Relaxed point defects in K6PdAs2 (R-3m)

Each is one defect in a periodic cell, named by the atoms that it adds and removes. Nearby atoms may have rearranged, and its site needn't be the most stable one. Unless it was free, the lattice is the bulk crystal's, which may come from another functional.

One K vacancy (As12K35Pd6, charge -1), relaxed in r2SCAN+rVV10:
53
Lattice="5.6627 -9.8082 0 -2.8314 -8.1735 10.1713 -5.6627 -6.5388 -10.1713" pbc="T T T"
K -2.782 -8.176 -8.014
As -0.014 -16.341 -7.921
K 0.005 -13.018 -7.831
As -2.811 -11.408 -7.733
K 0.079 -9.701 -5.935
K -5.573 -9.128 -5.68
K -3.325 -5.323 -5.664
K -2.176 -15.104 -5.587
K -2.902 -11.517 -4.453
K -2.784 -17.965 -2.668
As -0.017 -9.829 -2.675
K 0.029 -13.105 -2.587
K -2.839 -8.182 -2.614
As -2.868 -14.682 -2.454
As -5.652 -9.913 -2.535
As -2.722 -4.87 -2.487
K -5.7 -13.142 -2.366
K 0.037 -16.369 -1.6
K -5.642 -16.37 -1.181
K -2.889 -21.299 -1.087
K 2.858 -11.384 -1.118
K -2.833 -11.434 -1.001
K 0.016 -6.553 -0.886
Pd 0.027 -9.835 -0.162
Pd -0.021 -19.607 -0.038
Pd 2.779 -14.661 0.007
Pd -2.885 -14.73 0.056
K -2.817 -17.993 0.832
K -0.112 -13.044 0.885
K -2.768 -8.174 0.883
K -5.618 -13.008 1.079
K 2.763 -8.13 1.056
K -0.032 -3.386 1.097
K -0.031 -16.31 1.934
K 2.759 -11.491 2.247
As -0.056 -9.822 2.353
As -0.03 -19.548 2.478
As 2.815 -14.743 2.521
As -2.839 -14.718 2.586
K -2.907 -11.458 2.704
K 0.065 -6.544 2.932
K -3.145 -8.021 4.182
K 0.076 -13.282 4.278
K -0.093 -9.754 5.6
K 0.034 -19.783 5.721
K 3.056 -14.707 5.76
K -2.873 -14.573 5.851
As -2.844 -8.174 7.384
K -0.02 -16.353 7.573
As 0.037 -13.073 7.551
K -2.76 -11.388 7.805
Pd -2.793 -8.204 9.918
Pd 0.024 -13.049 10.083

One interstitial K atom (As12K37Pd6, charge +1), relaxed in r2SCAN+rVV10:
55
Lattice="5.6627 -9.8082 0 -2.8314 -8.1735 10.1713 -5.6627 -6.5388 -10.1713" pbc="T T T"
Pd -2.85 -11.466 -10.05
As 0.073 -16.331 -7.66
K -2.764 -8.162 -7.627
As -2.825 -11.439 -7.5
K 0.064 -13.046 -7.359
K -5.583 -9.879 -5.663
K -0.144 -9.803 -5.737
K -2.747 -5.018 -5.659
K -3.069 -14.676 -5.538
K -0.072 -16.329 -4.41
K -2.79 -11.466 -4.167
As 0.13 -9.757 -2.471
K -2.77 -8.198 -2.446
K -2.833 -17.994 -2.349
As -2.823 -14.699 -2.296
K -5.706 -13.12 -2.322
K 0.032 -13.037 -2.321
As -5.625 -9.828 -2.348
As -2.792 -4.91 -2.336
K 2.867 -8.155 -1.68
K 0.056 -16.359 -1.181
K -0.026 -6.536 -0.85
K -5.618 -16.338 -0.849
K -2.795 -11.423 -0.832
K 2.849 -11.445 -0.844
K -2.775 -21.218 -0.747
Pd -8.473 -14.707 -0.021
Pd 0.095 -9.771 0.087
Pd 0.035 -19.554 0.191
Pd -2.78 -14.722 0.238
Pd 2.81 -14.721 0.208
K -2.799 -8.201 1.042
K -2.824 -18.02 1.121
K -5.615 -13.013 1.14
K 0.015 -13.006 1.118
K -0.001 -3.251 1.17
K 2.901 -8.136 1.427
K 0.012 -16.307 1.925
K -0.026 -6.496 2.501
K 2.879 -11.459 2.619
As 0.034 -9.791 2.628
As 0.033 -19.488 2.744
K -2.836 -11.441 2.657
As -2.723 -14.736 2.793
As 2.763 -14.742 2.764
K -2.625 -8.184 4.333
K 0.064 -13.004 4.423
K 0.072 -16.541 5.203
K 0.086 -19.849 6.014
K -0.119 -9.913 5.968
K -2.815 -14.59 6.067
K 2.963 -14.642 6.064
As -2.92 -8.135 7.599
As 0.018 -13.142 7.741
K -2.783 -11.407 7.962

One interstitial Pd atom (As12K36Pd7, charge +2), relaxed in r2SCAN+rVV10:
55
Lattice="5.6627 -9.8082 0 -2.8314 -8.1735 10.1713 -5.6627 -6.5388 -10.1713" pbc="T T T"
Pd -1.13 -13.988 -8.612
As -2.401 -11.923 -7.785
K -2.901 -8.361 -7.762
As -0.079 -16.091 -7.721
K 0.475 -12.952 -6.361
K -2.803 -14.863 -5.919
K 0.016 -9.634 -5.879
K -6.051 -9.482 -5.818
K -2.89 -11.465 -4.455
K 0.103 -16.189 -4.272
As -2.807 -14.717 -2.587
As -5.638 -9.792 -2.629
As 0.078 -9.763 -2.551
As -2.857 -4.872 -2.558
K -2.822 -17.974 -2.519
K -2.814 -8.197 -2.508
K -5.62 -13.066 -2.412
K -0.027 -13.02 -2.317
K -2.899 -11.472 -1.129
K 2.829 -11.485 -1.099
K -2.614 -21.131 -0.989
K -0.029 -16.381 -0.964
K -5.581 -16.338 -0.98
K -0.192 -6.454 -1.05
Pd -0.236 -10.042 -0.054
Pd -5.492 -9.749 -0.081
Pd -2.881 -14.753 -0.049
Pd 2.795 -14.623 -0.03
K 1.945 -8.259 0.746
K -0.033 -3.324 0.711
K -2.678 -18.256 0.983
K -0.083 -13.162 1.013
K -5.891 -12.904 1.049
K -2.782 -8.115 0.96
K -2.9 -11.555 2.169
K 2.753 -11.313 2.197
As 0.13 -19.513 2.474
K 0.078 -16.272 2.469
As -2.924 -14.853 2.456
As 2.916 -14.584 2.474
As -0.188 -9.877 2.547
K 0.027 -6.479 2.837
K 0.07 -12.904 4.334
K -2.826 -8.386 4.274
K -5.251 -13.252 4.39
K -0.002 -19.44 5.812
K 2.804 -14.871 5.786
K 0.061 -9.7 5.843
K -2.516 -14.864 5.853
K -2.858 -11.443 7.294
As -0.053 -13.042 7.683
As -2.776 -8.232 7.685
K 0.18 -16.281 7.96
Pd 2.72 -17.81 10.143
Pd 0.184 -13.38 10.117

One interstitial Pd atom (As12K36Pd7, charge -2), relaxed in r2SCAN+rVV10:
55
Lattice="5.6627 -9.8082 0 -2.8314 -8.1735 10.1713 -5.6627 -6.5388 -10.1713" pbc="T T T"
K 0.002 -13.109 -7.979
As 0.021 -16.447 -7.785
As -2.902 -11.449 -7.77
K -2.779 -8.192 -7.636
K -5.592 -9.817 -5.876
K -2.677 -14.625 -5.798
K -3.045 -4.847 -5.766
K -0.005 -10.059 -5.745
Pd -0.026 -13.128 -5.078
K -0.068 -16.192 -4.42
K -2.67 -11.592 -4.39
As -5.72 -9.778 -2.643
K -2.888 -8.181 -2.552
K -2.863 -17.962 -2.485
K -5.709 -13.022 -2.474
As -2.933 -14.715 -2.397
As -0.025 -9.739 -2.385
As -2.77 -4.923 -2.401
K -0.016 -13.077 -2.184
K -2.875 -21.228 -1.085
K -0.005 -16.36 -1.022
K -2.858 -11.414 -1.002
K 2.853 -11.419 -1.013
K 0.032 -6.51 -0.974
K -5.715 -16.355 -0.947
Pd -5.649 -9.792 -0.121
Pd -2.861 -14.734 0.104
Pd 0.001 -9.795 0.117
Pd -2.817 -4.936 0.095
K -2.797 -8.172 0.945
K -0.027 -3.316 0.947
K -2.824 -17.973 1.032
K -5.635 -13.104 1.025
K 2.809 -8.207 0.988
K 0.028 -13.105 1.09
As 0.075 -19.624 2.38
K -0.002 -16.38 2.516
K -2.808 -11.489 2.522
K 2.849 -11.481 2.533
K -0.033 -6.605 2.512
As -2.792 -14.736 2.624
As 2.815 -14.744 2.617
As 0.017 -9.866 2.636
K -2.913 -8.235 4.313
K -0.008 -13.081 4.368
K -0.207 -19.781 5.767
K -2.898 -14.75 5.85
K 2.856 -14.698 5.807
K 0.041 -9.742 5.86
As -2.849 -8.136 7.538
K -0.014 -16.342 7.595
As 0 -13.072 7.554
K -2.812 -11.405 7.616
Pd -0.015 -13.058 10.075
Pd -2.835 -8.199 10.057

One interstitial Pd atom (As12K36Pd7, charge +1, atomic moments summing to 0.7 μB), relaxed in r2SCAN+rVV10:
55
Lattice="5.6627 -9.8082 0 -2.8314 -8.1735 10.1713 -5.6627 -6.5388 -10.1713" pbc="T T T"
Pd -1.113 -14.025 -8.561
As -2.422 -11.897 -7.783
K -2.895 -8.369 -7.789
As -0.034 -16.161 -7.699
K 0.465 -12.964 -6.35
K -2.797 -14.865 -5.933
K -0.029 -9.644 -5.871
K -6.049 -9.482 -5.826
K -2.422 -5.105 -5.786
K -2.921 -11.479 -4.462
K 0.088 -16.205 -4.282
As -2.809 -14.709 -2.602
As -5.648 -9.795 -2.626
As 0.088 -9.753 -2.554
As -2.876 -4.875 -2.572
K -2.83 -17.973 -2.503
K -2.817 -8.196 -2.516
K -5.633 -13.071 -2.38
K -0.027 -13.014 -2.31
K -2.893 -11.473 -1.125
K 2.853 -11.486 -1.119
K -0.188 -6.423 -1.08
K -2.674 -21.146 -0.961
K -5.603 -16.36 -0.993
K -0.037 -16.379 -0.971
Pd -0.215 -10.027 -0.057
Pd -5.503 -9.765 -0.08
Pd -2.879 -14.753 -0.049
Pd 2.789 -14.625 -0.034
Pd 5.57 -9.685 -0.024
K 1.952 -8.204 0.747
K -0.03 -3.308 0.746
K -2.692 -18.263 0.997
K -0.075 -13.165 1.024
K -2.785 -8.112 0.962
K -5.91 -12.922 1.059
K -2.885 -11.565 2.186
K 2.773 -11.293 2.168
As 0.136 -19.529 2.479
K 0.076 -16.287 2.483
As -2.9 -14.855 2.471
As 2.898 -14.578 2.488
As -0.175 -9.864 2.541
K 0.026 -6.451 2.816
K 0.099 -12.895 4.326
K -2.808 -8.372 4.273
K 0.015 -19.417 5.797
K -2.464 -14.867 5.83
K 2.789 -14.867 5.804
K 0.065 -9.699 5.84
K -2.849 -11.451 7.315
As -0.034 -13.045 7.627
As -2.772 -8.224 7.647
K 0.204 -16.271 7.989
Pd 0.112 -13.3 10.114

One interstitial Pd atom (As12K36Pd7, charge -1, atomic moments summing to 0.7 μB), relaxed in r2SCAN+rVV10:
55
Lattice="5.6627 -9.8082 0 -2.8314 -8.1735 10.1713 -5.6627 -6.5388 -10.1713" pbc="T T T"
K 0.007 -13.112 -8.018
As 0.025 -16.429 -7.765
As -2.871 -11.457 -7.71
K -2.772 -8.19 -7.648
K -5.578 -9.803 -5.884
K -2.699 -14.637 -5.801
K -0.005 -10.013 -5.759
K -3.011 -4.849 -5.811
Pd -0.025 -13.124 -5.076
K -0.055 -16.22 -4.405
K -2.697 -11.57 -4.35
As -5.714 -9.793 -2.638
K -2.867 -17.974 -2.476
K -5.7 -13.035 -2.465
K -2.898 -8.185 -2.547
As -2.801 -4.919 -2.46
As -2.907 -14.716 -2.416
As -0.033 -9.752 -2.405
K -0.014 -13.069 -2.143
K -2.859 -21.244 -1.114
K -0.023 -16.37 -1.021
K -2.876 -11.421 -0.987
K 2.852 -11.413 -1.009
K 0.015 -6.52 -0.956
K -5.703 -16.36 -0.945
Pd -5.667 -9.806 -0.109
Pd 2.796 -14.714 0.039
Pd -2.844 -14.73 0.092
Pd -0.01 -9.821 0.102
K -2.81 -8.177 0.937
K -0.02 -3.309 0.933
K -2.811 -17.97 1.029
K -5.623 -13.11 1.008
K 2.808 -8.22 0.986
K 0.003 -13.103 1.118
As 0.059 -19.628 2.399
K 0.01 -16.372 2.508
K -2.811 -11.488 2.511
K 2.838 -11.476 2.526
K -0.015 -6.598 2.537
As -2.798 -14.735 2.621
As 2.834 -14.742 2.558
As 0.008 -9.855 2.629
K -2.894 -8.246 4.305
K -0.02 -13.075 4.4
K -0.175 -19.746 5.77
K 2.868 -14.71 5.773
K -2.918 -14.749 5.862
K 0.05 -9.731 5.868
As -2.847 -8.144 7.545
K -0.016 -16.338 7.605
As -0.02 -13.069 7.615
K -2.835 -11.404 7.593
Pd 0.025 -13.093 10.134
Pd -2.83 -8.177 10.072

One interstitial As atom (As13K36Pd6, charge -1), relaxed in r2SCAN+rVV10:
55
Lattice="5.6627 -9.8082 0 -2.8314 -8.1735 10.1713 -5.6627 -6.5388 -10.1713" pbc="T T T"
K -0.015 -13.088 -8.103
As 0.026 -16.478 -7.88
As -2.941 -11.372 -7.798
K -2.755 -8.137 -7.531
K -5.632 -9.784 -5.971
K -3.017 -4.846 -5.779
K -2.761 -14.696 -5.723
K -0.02 -9.977 -5.677
As -0.081 -13.121 -5.135
K -0.05 -16.234 -4.449
K -2.765 -11.575 -4.403
As -5.686 -9.826 -2.745
K -2.871 -8.213 -2.581
K -2.831 -18.019 -2.453
K -5.685 -13.052 -2.417
As -2.719 -4.964 -2.407
As -2.936 -14.782 -2.264
As 0.003 -9.737 -2.271
K 0.002 -13.106 -2.148
K -2.845 -21.264 -1.161
K 0.001 -16.4 -1.03
K -2.836 -11.426 -0.997
K 2.862 -11.443 -1.048
K 0.046 -6.533 -0.906
K -5.706 -16.399 -0.842
Pd -5.666 -9.824 -0.228
Pd 2.794 -14.721 0.067
Pd -2.84 -14.724 0.213
Pd 0.009 -9.812 0.218
K -0.055 -3.324 0.841
K -2.803 -8.146 0.892
K -5.623 -13.102 1.034
K 2.796 -8.205 1.012
K -2.829 -17.952 1.06
K -0.016 -13.081 1.116
As 0.085 -19.578 2.259
K -0.03 -16.331 2.503
K -2.804 -11.461 2.517
K 2.801 -11.455 2.475
As 2.793 -14.713 2.568
K -0.051 -6.577 2.578
As -2.805 -14.691 2.726
As 0.002 -9.824 2.732
K -2.898 -8.234 4.264
K -0.006 -13.051 4.393
K -0.185 -19.754 5.706
K 2.895 -14.723 5.752
K -2.872 -14.718 5.94
K 0.052 -9.73 5.957
K -2.795 -11.408 7.513
As -2.823 -8.16 7.493
K 0.019 -16.366 7.604
As 0.01 -13.099 7.587
Pd -2.855 -8.171 9.996
Pd 0.028 -13.107 10.085

One interstitial As atom (As13K36Pd6, charge -3), loosely relaxed in r2SCAN+rVV10:
55
Lattice="5.6627 -9.8082 0 -2.8314 -8.1735 10.1713 -5.6627 -6.5388 -10.1713" pbc="T T T"
K -0.045 -13.035 -8.013
As 0.01 -16.44 -7.941
As -3.025 -11.361 -7.843
K -2.786 -8.14 -7.583
K -5.622 -9.84 -6.003
K -2.685 -14.64 -5.673
K -2.99 -4.822 -5.712
K -0.027 -9.997 -5.649
As 0.003 -13.103 -5.088
K 0.003 -16.218 -4.539
K -2.674 -11.59 -4.422
As -5.718 -9.8 -2.811
K -2.887 -8.242 -2.607
K -2.847 -17.991 -2.49
K -5.726 -13.021 -2.481
As -2.635 -5.025 -2.321
As -2.992 -14.753 -2.195
K 0.037 -13.16 -2.158
As -0.024 -9.758 -2.242
K -2.866 -21.253 -1.124
K 0.002 -16.384 -1.077
K 2.832 -11.472 -1.087
K -2.84 -11.457 -1.004
K -5.739 -16.381 -0.862
K 0.088 -6.539 -0.853
Pd -5.649 -9.79 -0.301
Pd 2.798 -14.746 0.138
Pd 0.037 -9.805 0.241
Pd -2.881 -14.75 0.287
K -0.098 -3.305 0.844
K -2.778 -8.148 0.851
K -5.672 -13.079 1.039
K -2.844 -17.964 1.068
K 0.001 -13.093 1.119
K 2.817 -8.19 1.071
As 0.135 -19.578 2.18
K -0.017 -16.341 2.485
K -2.794 -11.492 2.53
K 2.819 -11.453 2.508
As 2.782 -14.713 2.633
K -0.07 -6.599 2.592
As -2.807 -14.722 2.799
As 0.006 -9.847 2.751
K -2.889 -8.204 4.217
K -0.016 -13.084 4.384
K -0.152 -19.717 5.647
K 2.838 -14.698 5.785
K 0.033 -9.738 5.946
K -2.865 -14.727 5.997
As -2.849 -8.156 7.411
As 0.032 -13.104 7.539
K -2.773 -11.414 7.558
K 0.001 -16.371 7.656
Pd -2.889 -8.206 9.921
Pd 0.018 -13.063 10.036

One interstitial As atom (As13K36Pd6, charge -2, atomic moments summing to 0.6 μB), relaxed in r2SCAN+rVV10:
55
Lattice="5.6627 -9.8082 0 -2.8314 -8.1735 10.1713 -5.6627 -6.5388 -10.1713" pbc="T T T"
K 0.035 -13.103 -8.028
As 0.033 -16.473 -7.95
As -2.909 -11.424 -7.727
K -2.758 -8.174 -7.595
K -5.633 -9.831 -6.008
K -2.926 -4.851 -5.779
K -2.738 -14.661 -5.631
K -0.048 -9.943 -5.621
As 0.006 -13.104 -5.085
K 0.023 -16.26 -4.562
K -2.731 -11.557 -4.376
As -5.724 -9.817 -2.811
K -2.923 -8.206 -2.594
K -2.843 -18.005 -2.479
K -5.74 -13.039 -2.479
As -2.762 -4.953 -2.434
As -2.983 -14.755 -2.201
As -0.052 -9.71 -2.231
K -0.044 -13.076 -2.141
K -2.866 -21.253 -1.146
K -0.028 -16.368 -1.088
K 2.823 -11.442 -1.098
K -2.878 -11.423 -0.979
K -5.726 -16.405 -0.863
K 0.03 -6.509 -0.875
Pd -5.668 -9.795 -0.293
Pd 2.795 -14.715 0.047
Pd -2.858 -14.742 0.287
Pd 0.034 -9.794 0.256
K -2.786 -8.134 0.848
K -0.049 -3.325 0.867
K -5.637 -13.116 0.998
K -2.818 -17.976 1.076
K 0.007 -13.092 1.145
K 2.83 -8.199 1.089
As 0.133 -19.586 2.193
K 2.815 -11.451 2.449
K -0.015 -16.338 2.471
K -2.779 -11.492 2.505
As 2.813 -14.718 2.562
K -0.018 -6.605 2.572
As -2.795 -14.719 2.806
As 0.02 -9.849 2.771
K -2.852 -8.224 4.184
K -0.017 -13.07 4.426
K -0.098 -19.69 5.611
K 2.84 -14.732 5.747
K -2.865 -14.736 6.002
K 0.001 -9.754 5.972
As -2.865 -8.153 7.39
As -0.002 -13.096 7.615
K -2.828 -11.398 7.588
K -0.001 -16.37 7.708
Pd -2.874 -8.208 9.906
Pd 0.015 -13.095 10.132

K in place of one Pd atom (As12K37Pd5, charge +1), loosely relaxed in r2SCAN+rVV10:
54
Lattice="5.6627 -9.8082 0 -2.8314 -8.1735 10.1713 -5.6627 -6.5388 -10.1713" pbc="T T T"
K -0.006 -13.046 -7.638
As -2.849 -11.45 -7.611
K -2.807 -8.181 -7.589
As 0.02 -16.307 -7.171
K -0.032 -9.854 -5.853
K -5.699 -9.617 -5.773
K -2.654 -14.782 -5.706
K -2.923 -4.923 -5.733
K -2.917 -11.423 -4.34
K 0.088 -16.362 -3.958
K -2.796 -17.992 -2.812
K -0.052 -13.092 -2.696
As -0.012 -9.817 -2.608
K -2.82 -8.196 -2.591
K -5.629 -13.079 -2.454
As -5.635 -9.825 -2.534
As -2.84 -4.927 -2.482
As -2.829 -14.736 -2.438
K -2.82 -20.97 -1.102
K -5.406 -16.525 -1.109
K 2.499 -11.636 -1.138
K -2.78 -11.446 -0.981
K -0.025 -6.567 -0.975
K -0.037 -16.346 -0.754
Pd 0.046 -9.828 -0.079
Pd -5.638 -19.623 0.017
Pd 2.829 -14.644 0.022
K 5.455 -10.009 0
Pd -5.662 -9.872 -0.022
Pd -2.905 -14.698 0.081
K -2.783 -8.134 0.788
K -2.8 -17.961 0.976
K -0.059 -13.097 0.986
K -5.478 -12.964 1.138
K 2.505 -7.97 1.123
K 0.009 -3.708 1.1
As -0.016 -9.806 2.437
As -0.006 -19.603 2.485
As 2.81 -14.719 2.53
As -2.828 -14.713 2.604
K -2.813 -11.45 2.552
K 2.79 -11.462 2.553
K -0.018 -16.335 2.657
K -0.042 -6.567 3.037
K -2.922 -8.229 3.967
K 0.03 -13.083 4.373
K 0.094 -19.56 5.742
K -0.098 -9.722 5.718
K 2.893 -14.865 5.768
K -2.85 -14.736 5.843
As -2.791 -8.169 7.167
K -2.838 -11.477 7.527
K -0.017 -16.354 7.567
As 0.003 -13.093 7.655

K in place of one As atom (As11K37Pd6, charge +2), relaxed in r2SCAN+rVV10:
54
Lattice="5.6627 -9.8082 0 -2.8314 -8.1735 10.1713 -5.6627 -6.5388 -10.1713" pbc="T T T"
Pd -2.82 -11.472 -10.119
K 0.019 -16.335 -7.72
K 0.001 -12.811 -7.702
K -2.592 -8.355 -7.729
As -2.905 -11.514 -7.597
K 0.107 -9.769 -5.813
K -3.183 -14.55 -5.638
K -5.684 -10.226 -5.629
K -2.662 -11.412 -4.314
K -0.002 -16.35 -3.917
K -2.865 -17.989 -2.687
K -2.814 -8.191 -2.643
K 0.027 -13.091 -2.544
K -5.66 -13.046 -2.503
As 0.016 -9.822 -2.541
As -2.839 -14.707 -2.412
As -5.653 -9.779 -2.417
As -2.817 -4.938 -2.417
K -2.817 -21.178 -1.009
K -5.586 -16.381 -1.038
K 2.743 -11.517 -0.956
K -2.764 -11.438 -1.031
K -0.054 -6.584 -1.036
K 0.025 -16.353 -0.748
Pd 0.007 -9.833 -0.009
Pd -2.81 -14.727 0.102
Pd 2.823 -14.73 0.093
Pd -5.651 -9.856 0.081
K -2.734 -17.953 0.83
K -2.847 -8.215 0.81
K -5.41 -12.973 0.881
K 2.588 -8.075 0.932
K -0.006 -3.55 0.869
K -0.045 -13.126 0.963
K -2.781 -11.433 2.401
K -0.099 -6.587 2.404
As 0.001 -9.809 2.519
As 0.037 -19.631 2.592
K -0.007 -16.353 2.615
As 2.806 -14.751 2.597
As -2.824 -14.701 2.623
K 2.623 -11.6 2.564
K -2.824 -8.193 4.125
K -0.112 -13.1 4.393
K -5.322 -12.877 4.531
K 2.668 -14.788 5.844
K -0.128 -9.862 5.808
K 0.013 -19.516 5.871
K -2.781 -14.786 5.898
As -2.821 -8.163 7.342
As -0.038 -13.089 7.7
K -2.863 -11.432 7.685
K 0.006 -16.364 7.789
Pd -2.835 -8.192 9.709

K in place of one As atom (As11K37Pd6, charge +1, atomic moments summing to 0.5 μB), relaxed in r2SCAN+rVV10:
54
Lattice="5.6627 -9.8082 0 -2.8314 -8.1735 10.1713 -5.6627 -6.5388 -10.1713" pbc="T T T"
Pd -2.827 -11.472 -10.123
K 0.028 -16.352 -7.659
K 0.005 -12.849 -7.692
K -2.615 -8.33 -7.707
As -2.893 -11.511 -7.603
K 0.112 -9.769 -5.815
K -3.166 -14.567 -5.611
K -5.687 -10.196 -5.605
K -2.511 -4.717 -5.62
K -2.662 -11.396 -4.331
K 0.005 -16.351 -3.909
K -2.862 -17.981 -2.713
K -2.828 -8.178 -2.669
K 0.026 -13.089 -2.569
K -5.692 -13.062 -2.507
As 0.012 -9.813 -2.546
As -2.85 -14.701 -2.38
As -5.658 -9.78 -2.392
As -2.816 -4.923 -2.401
K -2.817 -21.203 -0.999
K -5.613 -16.37 -1.024
K -2.775 -11.435 -1.035
K -0.049 -6.58 -1.034
K 2.761 -11.505 -0.946
K 0.021 -16.352 -0.756
Pd -0.003 -9.833 -0.015
Pd -2.807 -14.715 0.125
Pd 2.835 -14.734 0.102
Pd -5.651 -9.858 0.098
K -2.747 -17.96 0.832
K -2.843 -8.217 0.793
K -5.436 -12.984 0.892
K 2.61 -8.093 0.94
K -0.007 -3.522 0.892
K -0.029 -13.124 0.96
K -2.792 -11.446 2.412
K -0.09 -6.584 2.424
As -0.006 -9.819 2.508
As 0.034 -19.637 2.604
K 0.005 -16.366 2.601
As -2.799 -14.712 2.645
As 2.804 -14.747 2.603
K 2.651 -11.582 2.569
K -2.825 -8.194 4.064
K -0.097 -13.105 4.394
K 2.674 -14.804 5.836
K -0.145 -9.859 5.793
K 0.024 -19.517 5.87
K -2.788 -14.785 5.903
As -2.823 -8.164 7.231
As -0.038 -13.086 7.693
K -2.858 -11.396 7.697
K 0.028 -16.379 7.782
Pd -2.846 -8.196 9.623

Pd in place of one K atom (As12K35Pd7, charge +1), loosely relaxed in r2SCAN+rVV10:
54
Lattice="5.6627 -9.8082 0 -2.8314 -8.1735 10.1713 -5.6627 -6.5388 -10.1713" pbc="T T T"
Pd -5.608 -6.54 -10.021
K 0.146 -12.982 -7.72
As -2.837 -11.443 -7.714
As 0.07 -16.355 -7.504
K -2.875 -14.752 -5.87
K -5.109 -9.575 -5.719
K -2.994 -5.107 -5.615
K -2.511 -11.537 -4.415
K -0.197 -16.336 -4.091
K -5.653 -13.1 -2.904
As 0.005 -9.808 -2.634
K -2.852 -17.961 -2.45
As -2.826 -14.68 -2.501
As -5.681 -9.867 -2.486
K -2.844 -8.186 -2.39
As -2.744 -4.919 -2.369
K 0.061 -13.092 -2.295
K -5.678 -16.335 -1.193
K -2.848 -11.429 -1.069
K -2.88 -21.282 -1.024
K 2.876 -11.382 -0.906
K 0.052 -6.554 -0.946
K 0.01 -16.341 -0.51
Pd -5.623 -19.585 -0.053
Pd 0.005 -9.825 -0.117
Pd -0.008 -19.581 0.002
Pd -2.827 -14.703 0.002
Pd 2.775 -14.744 0.115
K -5.688 -13.059 0.657
K -2.808 -17.971 0.872
K 0.131 -3.235 0.856
K -0.052 -13.042 1.001
K -2.825 -8.214 1.012
K 2.843 -8.177 1.007
K -5.445 -16.244 2.219
As -0.019 -18.957 2.404
As -2.309 -15.006 2.415
As 0.037 -9.838 2.379
As 2.134 -15.091 2.478
K -2.96 -11.483 2.489
Pd -0.127 -16.374 2.626
K 2.865 -11.694 2.57
K -0.199 -6.473 2.551
K -2.689 -17.833 4.265
K -0.089 -13.365 4.332
K -3.214 -8.016 4.454
K -0.154 -9.976 5.604
K -0.111 -19.568 5.849
K 2.856 -14.563 5.789
K -2.784 -14.782 5.859
K -2.838 -11.423 7.515
K -0.006 -16.325 7.643
As -0.001 -13.065 7.598
As -2.837 -8.152 7.791

Pd in place of one K atom (As12K35Pd7, charge -1), relaxed in r2SCAN+rVV10:
54
Lattice="5.6627 -9.8082 0 -2.8314 -8.1735 10.1713 -5.6627 -6.5388 -10.1713" pbc="T T T"
As -0.154 -16.054 -8.4
K -2.917 -8.074 -7.683
As -2.851 -11.372 -7.584
K -0.022 -13.006 -7.263
Pd 0.168 -16.628 -6.126
K 0.082 -9.633 -5.841
K -2.483 -14.981 -5.487
K -5.769 -9.908 -5.53
K -2.899 -4.951 -5.508
K -2.84 -11.507 -4.3
K -3.049 -8.049 -3.202
K -2.658 -17.969 -2.903
K 0.042 -13.135 -2.598
As -0.111 -9.77 -2.56
As -2.877 -14.677 -2.296
K -5.76 -13.205 -2.345
As -5.635 -9.971 -2.294
As -2.699 -4.852 -2.246
K 0.011 -16.365 -1.512
K -5.413 -16.502 -0.979
K -2.797 -11.41 -0.962
K 2.846 -11.464 -0.883
K -0.084 -6.566 -0.874
K -2.84 -21.264 -0.724
Pd 0.061 -9.823 -0.045
Pd 2.789 -4.924 0.053
Pd -0.011 -19.608 0.178
Pd -2.819 -14.673 0.21
Pd 2.838 -14.651 0.248
K -2.809 -8.191 0.595
K -2.826 -18.002 0.928
K -0.036 -13.025 0.969
K -5.574 -12.985 1.106
K 2.608 -7.999 1.193
K 0.001 -3.301 1.185
K -0.005 -16.288 2.087
As -0.036 -9.818 2.474
K -2.89 -11.415 2.624
K 2.847 -11.404 2.58
As -0.062 -19.56 2.672
As -2.841 -14.687 2.735
As 2.813 -14.649 2.752
K -0.032 -6.533 2.763
K -3.027 -8.063 4.022
K 0.05 -13.156 4.356
K -0.182 -9.749 5.742
K 0.045 -19.566 5.902
K 2.723 -14.853 6.004
K -2.696 -14.624 5.986
As -2.898 -8.208 7.216
As 0.101 -13.112 7.694
K -0.037 -16.403 7.924
K -2.705 -11.402 7.894
Pd -2.621 -8.404 9.633

As in place of one Pd atom (As13K36Pd5, charge +1), relaxed in r2SCAN+rVV10:
54
Lattice="5.6627 -9.8082 0 -2.8314 -8.1735 10.1713 -5.6627 -6.5388 -10.1713" pbc="T T T"
K -2.984 -8.154 -7.924
As 0.006 -16.045 -7.662
As -2.886 -11.44 -7.664
K -0.005 -12.825 -7.415
K -2.859 -14.731 -5.888
K -2.746 -4.882 -5.889
K -5.625 -9.881 -5.838
K -0.206 -9.488 -5.803
K 0.026 -16.339 -4.36
K -2.761 -11.474 -4.354
As -2.803 -14.757 -2.592
K -5.551 -13.054 -2.572
As -5.641 -9.817 -2.57
K -2.786 -18.012 -2.47
As -0.024 -9.841 -2.543
K -2.826 -8.154 -2.49
As -2.804 -4.879 -2.539
K -0.031 -13.122 -2.421
K -5.543 -16.393 -1.08
K 2.71 -11.49 -1.071
K 0.003 -16.375 -0.988
K -2.822 -11.424 -0.993
K -0.018 -6.654 -1.035
K -2.811 -21.196 -0.828
Pd -2.845 -14.705 -0.054
Pd 2.787 -14.783 0.002
Pd -5.642 -9.786 -0.037
Pd 0.016 -9.848 -0.001
As -0.011 -0.714 0.169
K -5.716 -13.066 0.897
K 2.9 -8.21 0.906
K -2.844 -17.948 1.001
K -0.011 -13.119 0.987
K -2.826 -8.189 1.011
K -0.025 -3.786 0.974
K 3 -11.488 2.296
K -2.786 -11.447 2.43
As 0.053 -19.598 2.491
K -0.036 -16.341 2.465
As -2.914 -14.704 2.477
As 0.101 -9.921 2.519
As 2.835 -14.78 2.567
K -0.002 -6.707 2.566
K 0.146 -13.085 4.285
K -2.914 -8.227 4.458
K -0.248 -19.636 5.761
K -2.799 -14.415 5.802
K 0.112 -9.915 5.779
K 2.853 -14.673 5.904
K -0.097 -16.279 7.59
As -0.016 -13.042 7.606
K -2.84 -11.304 7.869
As -2.834 -7.96 7.886
Pd 0.026 -13.109 10.135
